Relaxed structures: In0.4375Ga0.5625Sb/AlSb on GaSb(001)

Each layer is strained to the substrate's lattice, and an alloy is one quasirandom cell.

A superlattice of the two layers (Al24Ga14In10Sb48), relaxed in r2SCAN:
96
Lattice="8.6394 0 0 0 8.6394 0 0 0 38.0496" pbc="T T T"
Ga 4.342 4.334 0.827
In 8.617 4.334 0.857
Ga 4.344 8.621 0.871
In 8.618 8.624 0.863
Sb 2.266 4.394 2.426
Sb 6.394 0.003 2.541
Sb 6.371 4.317 2.503
Sb 2.247 8.555 2.463
Ga 2.212 6.457 4.047
Ga 6.432 6.462 4.048
In 2.202 2.171 4.093
Ga 6.415 2.178 4.065
Sb -0.001 6.405 5.517
Sb 8.522 2.252 5.637
Sb 4.326 6.474 5.645
Sb 4.42 2.155 5.77
Ga 4.347 4.354 7.224
Ga 8.589 4.369 7.209
Ga 4.365 8.595 7.227
In 8.602 8.609 7.233
Sb 2.159 4.325 8.689
Sb 2.27 0.003 8.787
Sb 6.455 4.418 8.809
Sb 6.374 8.54 8.907
In 2.24 2.193 10.49
In 6.417 2.187 10.498
In 2.218 6.453 10.487
Ga 6.404 6.451 10.487
Sb 8.531 6.474 12.001
Sb 0.01 2.162 12.125
Sb 4.416 6.454 12.228
Sb 4.329 2.176 12.353
Ga 4.365 4.356 13.846
In 8.603 4.363 13.797
Ga 4.366 8.595 13.814
In 8.604 8.593 13.787
Sb 2.241 4.429 15.388
Sb 2.247 8.522 15.374
Sb 6.406 4.323 15.513
Sb 6.401 8.633 15.499
In 2.186 2.153 16.983
Ga 6.441 2.156 17.033
Ga 2.195 6.478 17.026
Ga 6.451 6.481 17.041
Sb 0.006 6.486 18.541
Sb 8.558 2.155 18.609
Sb 4.319 6.48 18.61
Sb 4.392 2.158 18.679
Al 8.626 4.338 20.131
Al 8.626 8.624 20.133
Al 4.333 4.336 20.18
Al 4.333 8.621 20.183
Sb 2.147 0 21.699
Sb 2.147 4.322 21.698
Sb 6.492 4.34 21.727
Sb 6.492 8.62 21.729
Al 2.154 2.161 23.259
Al 6.486 2.161 23.262
Al 2.153 6.48 23.263
Al 6.486 6.48 23.297
Sb 0.001 2.161 24.824
Sb 4.319 2.161 24.814
Sb 0.009 6.48 24.837
Sb 4.311 6.481 24.827
Al 0.003 0.004 26.383
Al 4.318 0.004 26.38
Al 0.003 4.318 26.383
Al 4.318 4.318 26.38
Sb 2.159 0.003 27.939
Sb 6.482 0.001 27.936
Sb 2.159 4.319 27.938
Sb 6.482 4.32 27.935
Al 2.155 2.161 29.492
Al 6.486 2.161 29.492
Al 2.155 6.48 29.493
Al 6.486 6.48 29.493
Sb 4.319 2.161 31.03
Sb 4.32 6.48 31.036
Sb 0.003 2.162 31.06
Sb 0.002 6.479 31.064
Al 0.004 0.003 32.622
Al 4.319 0.004 32.58
Al 0.005 4.318 32.628
Al 4.319 4.317 32.583
Sb 6.458 0.011 34.148
Sb 2.185 0.004 34.162
Sb 2.188 4.317 34.169
Sb 6.456 4.31 34.155
Al 2.205 2.157 35.731
Al 6.438 2.156 35.726
Al 2.205 6.484 35.72
Al 6.442 6.483 35.685
Sb 0 2.157 37.186
Sb 8.626 6.481 37.153
Sb 4.344 6.489 37.328
Sb 4.324 2.148 37.364
